Relaxed structures: In0.125Al0.6875Ga0.1875N/GaN on GaN(0001)

Each layer is strained to the substrate's lattice, and an alloy is one quasirandom cell.

A superlattice of the two layers (Al15Ga29In4N48), relaxed in r2SCAN:
96
Lattice="6.364 0 0 -3.182 5.5114 0 0 0 30.8902" pbc="T T T"
N 1.688 0.976 0.521
N 0.131 3.747 0.549
N 4.684 0.823 0.616
N 3.052 3.642 0.631
In -0.001 1.838 1.332
Ga 3.179 1.829 1.286
In -1.588 4.593 1.327
Al 1.579 4.591 1.281
N 1.545 4.613 3.22
N 3.176 1.789 3.279
N 0 1.836 3.469
N -1.555 4.616 3.459
Al 4.758 0.904 3.913
Ga 3.155 3.665 3.905
Al 1.601 0.929 3.968
Al 0.018 3.681 3.954
N 4.763 0.909 5.809
N 1.602 0.965 5.845
N 0.049 3.661 5.832
N 3.136 3.65 5.846
Al -0.008 1.835 6.401
Al 3.192 1.836 6.419
Ga -1.592 4.588 6.421
Al 1.593 4.601 6.42
N -0.013 1.834 8.3
N 3.199 1.845 8.292
N 1.601 4.601 8.288
N -1.598 4.585 8.37
Al 1.605 0.936 8.849
Al 4.761 0.908 8.889
Al 0.024 3.679 8.866
Al 3.158 3.665 8.9
N 1.689 0.985 10.691
N 0.137 3.744 10.716
N 4.688 0.826 10.78
N 3.055 3.644 10.794
In 0.001 1.84 11.518
Ga 3.182 1.833 11.466
In -1.582 4.596 11.496
Al 1.582 4.592 11.458
N 1.55 4.615 13.402
N 3.18 1.795 13.461
N -1.552 4.618 13.626
N 0.003 1.839 13.65
Al 1.605 0.928 14.142
Al 4.76 0.906 14.089
Al 0.019 3.687 14.131
Ga 3.161 3.67 14.091
N 1.604 0.927 16.017
N 4.764 0.91 15.983
N 0.016 3.683 16.009
N 3.174 3.673 16.037
Ga -0.003 1.837 16.628
Ga -1.584 4.596 16.641
Ga 3.189 1.834 16.662
Ga 1.59 4.6 16.667
N -0.002 1.837 18.585
N 3.186 1.837 18.606
N -1.59 4.593 18.592
N 1.592 4.596 18.609
Ga 1.589 0.919 19.223
Ga 4.777 0.921 19.236
Ga -0.001 3.672 19.226
Ga 3.186 3.676 19.231
N 1.59 0.919 21.172
N 4.774 0.919 21.182
N -0.001 3.673 21.175
N 3.183 3.674 21.179
Ga 0.002 1.837 21.809
Ga 3.18 1.836 21.807
Ga -1.59 4.594 21.807
Ga 1.59 4.591 21.807
N 0.001 1.837 23.756
N 3.179 1.835 23.754
N -1.591 4.594 23.754
N 1.588 4.591 23.754
Ga 1.589 0.917 24.39
Ga 4.772 0.918 24.379
Ga -0.002 3.673 24.387
Ga 3.182 3.674 24.379
N 1.588 0.916 26.341
N 4.772 0.918 26.323
N -0.004 3.672 26.336
N 3.182 3.674 26.322
Ga 1.594 4.594 26.948
Ga -0.008 1.834 26.967
Ga 3.186 1.84 26.953
Ga -1.598 4.587 26.969
N -0.014 1.833 28.92
N 3.192 1.844 28.894
N -1.603 4.582 28.924
N 1.598 4.595 28.886
Ga 1.603 0.926 29.504
Ga 0.015 3.682 29.522
Ga 4.757 0.904 29.551
Ga 3.16 3.666 29.557

A superlattice of the two layers (Al17Ga29In2N48), relaxed in r2SCAN:
96
Lattice="6.364 0 0 -3.182 5.5114 0 0 0 30.8902" pbc="T T T"
N -0.003 1.834 0.729
N 3.181 1.79 0.71
N -1.555 4.612 0.717
N 1.551 4.614 0.71
Al 1.587 0.919 1.301
Al 4.773 0.917 1.302
Al 0 3.668 1.3
Ga 3.179 3.67 1.293
N 4.772 0.918 3.204
N 1.588 0.958 3.202
N 0.033 3.651 3.197
N 3.146 3.652 3.24
Al -0.007 1.834 3.804
Al 3.186 1.832 3.8
Ga -1.592 4.589 3.82
Al 1.588 4.596 3.796
N -0.011 1.833 5.711
N 3.19 1.839 5.691
N 1.594 4.597 5.683
N -1.599 4.585 5.78
Al 1.603 0.933 6.271
Al 4.757 0.905 6.294
Al 0.022 3.678 6.285
Al 3.154 3.662 6.306
N 1.686 0.982 8.122
N 0.133 3.742 8.146
N 4.687 0.825 8.198
N 3.053 3.643 8.215
Ga 3.182 1.831 8.895
In -1.586 4.593 8.937
Al 1.58 4.592 8.887
In -0.003 1.837 8.957
N 1.549 4.618 10.847
N 3.181 1.794 10.907
N 0.001 1.839 11.104
N -1.552 4.618 11.084
Ga 3.157 3.671 11.549
Al 1.606 0.932 11.6
Al 4.759 0.907 11.556
Al 0.023 3.687 11.591
N 4.764 0.912 13.471
N 1.606 0.97 13.485
N 0.053 3.666 13.479
N 3.138 3.654 13.509
Al 0.001 1.84 14.051
Al 3.188 1.836 14.086
Ga -1.584 4.598 14.074
Al 1.591 4.601 14.093
N -0.001 1.839 15.956
N 3.188 1.839 15.977
N -1.588 4.596 16.025
N 1.594 4.599 15.981
Ga 1.591 0.93 16.63
Ga 4.779 0.924 16.632
Ga 0.008 3.671 16.633
Ga 3.179 3.674 16.638
N 1.592 0.924 18.592
N 4.776 0.921 18.593
N 0.004 3.674 18.594
N 3.182 3.675 18.597
Ga 0.002 1.839 19.238
Ga 3.184 1.838 19.235
Ga -1.589 4.595 19.229
Ga 1.592 4.595 19.235
N 0 1.837 21.197
N 3.183 1.837 21.195
N -1.59 4.594 21.191
N 1.591 4.594 21.195
Ga 1.592 0.918 21.834
Ga 4.773 0.919 21.835
Ga 0 3.675 21.833
Ga 3.183 3.675 21.832
N 1.591 0.917 23.796
N 4.772 0.917 23.797
N -0.001 3.674 23.796
N 3.182 3.673 23.794
Ga 0 1.836 24.435
Ga 3.181 1.837 24.437
Ga -1.592 4.591 24.437
Ga 1.591 4.591 24.437
N -0.001 1.835 26.395
N 3.18 1.836 26.399
N -1.593 4.59 26.399
N 1.59 4.59 26.399
Ga 1.589 0.916 27.035
Ga 4.773 0.917 27.034
Ga -0.001 3.671 27.035
Ga 3.181 3.672 27.042
N 1.586 0.916 28.997
N 4.773 0.917 28.993
N -0.003 3.669 28.997
N 3.181 3.672 29.008
Ga -0.003 1.834 29.646
Ga 3.181 1.829 29.639
Ga -1.589 4.593 29.643
Ga 1.585 4.593 29.639
